Relaxed structures from a DFT study of the etch step *Cu + *H → CuH(g) (the Cu is an adatom, and takes H from the terrace) on Cu(100) with 1.0 H per nm² on its terrace

They can include metastable forms and reference structures, such as a clean host or a free molecule. Learned potentials proposed many of the starting structures, and made any amorphous part.

A slab (Cu65H), relaxed in r2SCAN+rVV10 with the first 32 atoms held:
66
Lattice="10.07 0 0 0 10.07 0 0 0 20" pbc="T T F"
Cu 1.259 1.259 6
Cu 3.776 1.259 6
Cu 6.294 1.259 6
Cu 8.811 1.259 6
Cu 1.259 3.776 6
Cu 3.776 3.776 6
Cu 6.294 3.776 6
Cu 8.811 3.776 6
Cu 1.259 6.294 6
Cu 3.776 6.294 6
Cu 6.294 6.294 6
Cu 8.811 6.294 6
Cu 1.259 8.811 6
Cu 3.776 8.811 6
Cu 6.294 8.811 6
Cu 8.811 8.811 6
Cu 0 0 7.78
Cu 2.518 0 7.78
Cu 5.035 0 7.78
Cu 7.552 0 7.78
Cu 0 2.518 7.78
Cu 2.518 2.518 7.78
Cu 5.035 2.518 7.78
Cu 7.552 2.518 7.78
Cu 0 5.035 7.78
Cu 2.518 5.035 7.78
Cu 5.035 5.035 7.78
Cu 7.552 5.035 7.78
Cu 0 7.552 7.78
Cu 2.518 7.552 7.78
Cu 5.035 7.552 7.78
Cu 7.552 7.552 7.78
Cu 8.806 6.288 9.533
Cu 1.258 1.259 9.57
Cu 3.783 1.265 9.584
Cu 6.292 1.262 9.569
Cu 8.806 1.268 9.577
Cu 1.245 3.788 9.59
Cu 3.781 3.776 9.57
Cu 6.309 3.788 9.583
Cu 8.804 3.777 9.571
Cu 1.259 6.293 9.568
Cu 3.787 6.286 9.577
Cu 6.296 6.287 9.571
Cu 1.25 8.797 9.595
Cu 3.778 8.812 9.569
Cu 6.307 8.798 9.588
Cu 8.814 8.812 9.569
Cu 2.519 -0.001 11.306
Cu 10.064 0.001 11.306
Cu 0.001 2.524 11.311
Cu 2.509 2.522 11.309
Cu 5.013 2.495 11.337
Cu 7.573 2.498 11.345
Cu 2.513 5.037 11.308
Cu 5.018 5.056 11.343
Cu 2.521 7.546 11.305
Cu 10.06 7.54 11.345
Cu 5.042 7.554 11.31
Cu 7.568 7.551 11.348
Cu 5.039 10.061 11.31
Cu 7.555 10.063 11.307
Cu 10.067 5.048 11.351
Cu 7.586 5.069 11.388
H 8.838 6.296 11.968
Cu 6.278 3.762 12.898

A slab (Cu65H), relaxed in r2SCAN+rVV10 with the first 32 atoms held:
66
Lattice="10.07 0 0 0 10.07 0 0 0 20" pbc="T T F"
Cu 1.259 1.259 6
Cu 3.776 1.259 6
Cu 6.294 1.259 6
Cu 8.811 1.259 6
Cu 1.259 3.776 6
Cu 3.776 3.776 6
Cu 6.294 3.776 6
Cu 8.811 3.776 6
Cu 1.259 6.294 6
Cu 3.776 6.294 6
Cu 6.294 6.294 6
Cu 8.811 6.294 6
Cu 1.259 8.811 6
Cu 3.776 8.811 6
Cu 6.294 8.811 6
Cu 8.811 8.811 6
Cu 0 0 7.78
Cu 2.518 0 7.78
Cu 5.035 0 7.78
Cu 7.552 0 7.78
Cu 0 2.518 7.78
Cu 2.518 2.518 7.78
Cu 5.035 2.518 7.78
Cu 7.552 2.518 7.78
Cu 0 5.035 7.78
Cu 2.518 5.035 7.78
Cu 5.035 5.035 7.78
Cu 7.552 5.035 7.78
Cu 0 7.552 7.78
Cu 2.518 7.552 7.78
Cu 5.035 7.552 7.78
Cu 7.552 7.552 7.78
Cu 3.777 1.267 9.533
Cu 1.266 1.268 9.579
Cu 6.287 1.266 9.58
Cu 8.812 1.26 9.572
Cu 1.273 3.765 9.587
Cu 3.776 3.773 9.565
Cu 6.28 3.763 9.588
Cu 8.811 3.776 9.572
Cu 1.262 6.289 9.572
Cu 3.777 6.288 9.567
Cu 6.29 6.287 9.573
Cu 8.812 6.295 9.579
Cu 1.27 8.824 9.586
Cu 3.776 8.805 9.562
Cu 6.282 8.824 9.586
Cu 8.812 8.811 9.574
Cu 0.007 0.005 11.307
Cu 2.533 0.001 11.343
Cu 7.55 0.004 11.304
Cu 7.556 2.517 11.313
Cu 10.067 2.517 11.312
Cu 7.56 5.034 11.31
Cu 10.067 5.035 11.308
Cu 2.497 5.056 11.332
Cu 5.058 5.054 11.334
Cu 0.003 7.554 11.306
Cu 2.519 7.558 11.304
Cu 5.031 7.556 11.304
Cu 7.546 7.554 11.307
Cu 5.022 10.067 11.344
Cu 2.509 2.494 11.39
Cu 5.04 2.491 11.39
H 3.787 1.127 11.961
Cu 3.775 3.847 12.917

A slab (Cu65H), relaxed in r2SCAN+rVV10 with the first 32 atoms held:
66
Lattice="10.07 0 0 0 10.07 0 0 0 20" pbc="T T F"
Cu 1.259 1.259 6
Cu 3.776 1.259 6
Cu 6.294 1.259 6
Cu 8.811 1.259 6
Cu 1.259 3.776 6
Cu 3.776 3.776 6
Cu 6.294 3.776 6
Cu 8.811 3.776 6
Cu 1.259 6.294 6
Cu 3.776 6.294 6
Cu 6.294 6.294 6
Cu 8.811 6.294 6
Cu 1.259 8.811 6
Cu 3.776 8.811 6
Cu 6.294 8.811 6
Cu 8.811 8.811 6
Cu 0 0 7.78
Cu 2.518 0 7.78
Cu 5.035 0 7.78
Cu 7.552 0 7.78
Cu 0 2.518 7.78
Cu 2.518 2.518 7.78
Cu 5.035 2.518 7.78
Cu 7.552 2.518 7.78
Cu 0 5.035 7.78
Cu 2.518 5.035 7.78
Cu 5.035 5.035 7.78
Cu 7.552 5.035 7.78
Cu 0 7.552 7.78
Cu 2.518 7.552 7.78
Cu 5.035 7.552 7.78
Cu 7.552 7.552 7.78
Cu 1.265 8.806 9.532
Cu 3.764 1.243 9.589
Cu 8.824 1.247 9.594
Cu 1.257 1.261 9.568
Cu 6.293 1.258 9.569
Cu 1.266 3.785 9.577
Cu 3.777 3.78 9.57
Cu 6.291 3.781 9.584
Cu 8.812 3.777 9.57
Cu 1.264 6.296 9.57
Cu 3.764 6.305 9.584
Cu 6.29 6.293 9.569
Cu 8.826 6.308 9.589
Cu 3.774 8.805 9.571
Cu 6.285 8.805 9.577
Cu 8.81 8.812 9.57
Cu 5.029 0 11.311
Cu 0.007 2.521 11.305
Cu 2.516 2.51 11.31
Cu 5.031 2.507 11.309
Cu 7.553 2.518 11.306
Cu 0 5.041 11.308
Cu 2.498 5.015 11.341
Cu 5.059 5.012 11.339
Cu 7.564 5.039 11.309
Cu 0.002 7.568 11.348
Cu 5.053 7.573 11.341
Cu 7.558 7.555 11.309
Cu 0.011 10.061 11.346
Cu 2.502 10.066 11.349
Cu 7.55 10.064 11.304
Cu 2.482 7.586 11.384
H 1.249 8.819 11.973
Cu 3.789 6.279 12.894

A molecule (CuH), relaxed in r2SCAN+rVV10:
2
CuH
Cu 0.703 -0.001 0.153
H -0.703 0.001 -0.153

A slab (Cu65H), relaxed in r2SCAN+rVV10 with the first 32 atoms held:
66
Lattice="10.07 0 0 0 10.07 0 0 0 20" pbc="T T F"
Cu 1.259 1.259 6
Cu 3.776 1.259 6
Cu 6.294 1.259 6
Cu 8.811 1.259 6
Cu 1.259 3.776 6
Cu 3.776 3.776 6
Cu 6.294 3.776 6
Cu 8.811 3.776 6
Cu 1.259 6.294 6
Cu 3.776 6.294 6
Cu 6.294 6.294 6
Cu 8.811 6.294 6
Cu 1.259 8.811 6
Cu 3.776 8.811 6
Cu 6.294 8.811 6
Cu 8.811 8.811 6
Cu 0 0 7.78
Cu 2.518 0 7.78
Cu 5.035 0 7.78
Cu 7.552 0 7.78
Cu 0 2.518 7.78
Cu 2.518 2.518 7.78
Cu 5.035 2.518 7.78
Cu 7.552 2.518 7.78
Cu 0 5.035 7.78
Cu 2.518 5.035 7.78
Cu 5.035 5.035 7.78
Cu 7.552 5.035 7.78
Cu 0 7.552 7.78
Cu 2.518 7.552 7.78
Cu 5.035 7.552 7.78
Cu 7.552 7.552 7.78
Cu 1.257 1.259 9.571
Cu 3.783 1.259 9.57
Cu 6.306 1.271 9.585
Cu 8.802 1.27 9.588
Cu 1.258 3.777 9.572
Cu 3.782 3.78 9.57
Cu 6.304 3.767 9.587
Cu 8.799 3.764 9.586
Cu 1.263 6.296 9.572
Cu 3.775 6.294 9.571
Cu 6.29 6.288 9.569
Cu 8.811 6.289 9.571
Cu 1.259 8.811 9.576
Cu 3.773 8.806 9.572
Cu 6.293 8.813 9.572
Cu 8.811 8.813 9.572
Cu 2.517 0.004 11.306
Cu 10.069 0.003 11.308
Cu 0.035 2.518 11.32
Cu 2.514 2.516 11.311
Cu 4.988 2.5 11.325
Cu 0.008 5.04 11.298
Cu 2.513 5.03 11.312
Cu 5.01 5.062 11.337
Cu 7.573 5.083 11.325
Cu 2.517 7.55 11.312
Cu 5.037 7.558 11.311
Cu 7.55 7.556 11.31
Cu 10.064 7.553 11.306
Cu 7.553 10.036 11.319
Cu 5.031 10.063 11.3
Cu 7.623 2.448 11.434
Cu 6.31 3.762 12.858
H 7.453 2.626 13.064

A slab (Cu65H), relaxed in r2SCAN+rVV10 with the first 32 atoms held:
66
Lattice="10.07 0 0 0 10.07 0 0 0 20" pbc="T T F"
Cu 1.259 1.259 6
Cu 3.776 1.259 6
Cu 6.294 1.259 6
Cu 8.811 1.259 6
Cu 1.259 3.776 6
Cu 3.776 3.776 6
Cu 6.294 3.776 6
Cu 8.811 3.776 6
Cu 1.259 6.294 6
Cu 3.776 6.294 6
Cu 6.294 6.294 6
Cu 8.811 6.294 6
Cu 1.259 8.811 6
Cu 3.776 8.811 6
Cu 6.294 8.811 6
Cu 8.811 8.811 6
Cu 0 0 7.78
Cu 2.518 0 7.78
Cu 5.035 0 7.78
Cu 7.552 0 7.78
Cu 0 2.518 7.78
Cu 2.518 2.518 7.78
Cu 5.035 2.518 7.78
Cu 7.552 2.518 7.78
Cu 0 5.035 7.78
Cu 2.518 5.035 7.78
Cu 5.035 5.035 7.78
Cu 7.552 5.035 7.78
Cu 0 7.552 7.78
Cu 2.518 7.552 7.78
Cu 5.035 7.552 7.78
Cu 7.552 7.552 7.78
Cu 1.259 1.258 9.578
Cu 3.777 1.259 9.572
Cu 6.294 1.258 9.572
Cu 8.811 1.259 9.58
Cu 1.26 3.774 9.572
Cu 3.787 3.788 9.588
Cu 6.284 3.798 9.597
Cu 8.81 3.773 9.566
Cu 1.258 6.293 9.569
Cu 3.78 6.294 9.561
Cu 6.293 6.294 9.571
Cu 8.811 6.294 9.563
Cu 1.261 8.811 9.572
Cu 3.787 8.8 9.587
Cu 6.282 8.79 9.596
Cu 8.812 8.815 9.566
Cu 5.036 0.007 11.315
Cu 7.549 0.004 11.31
Cu 2.522 2.519 11.307
Cu 5.035 2.509 11.313
Cu 7.549 2.514 11.311
Cu 10.068 2.523 11.31
Cu 0.011 5.037 11.31
Cu 2.491 5.031 11.31
Cu 7.609 5.008 11.324
Cu 0.011 7.55 11.309
Cu 2.491 7.556 11.309
Cu 7.609 7.58 11.322
Cu -0.001 10.066 11.309
Cu 2.522 10.068 11.307
Cu 4.982 5.014 11.397
Cu 4.981 7.573 11.396
H 4.703 6.292 12.592
Cu 6.359 6.296 12.872
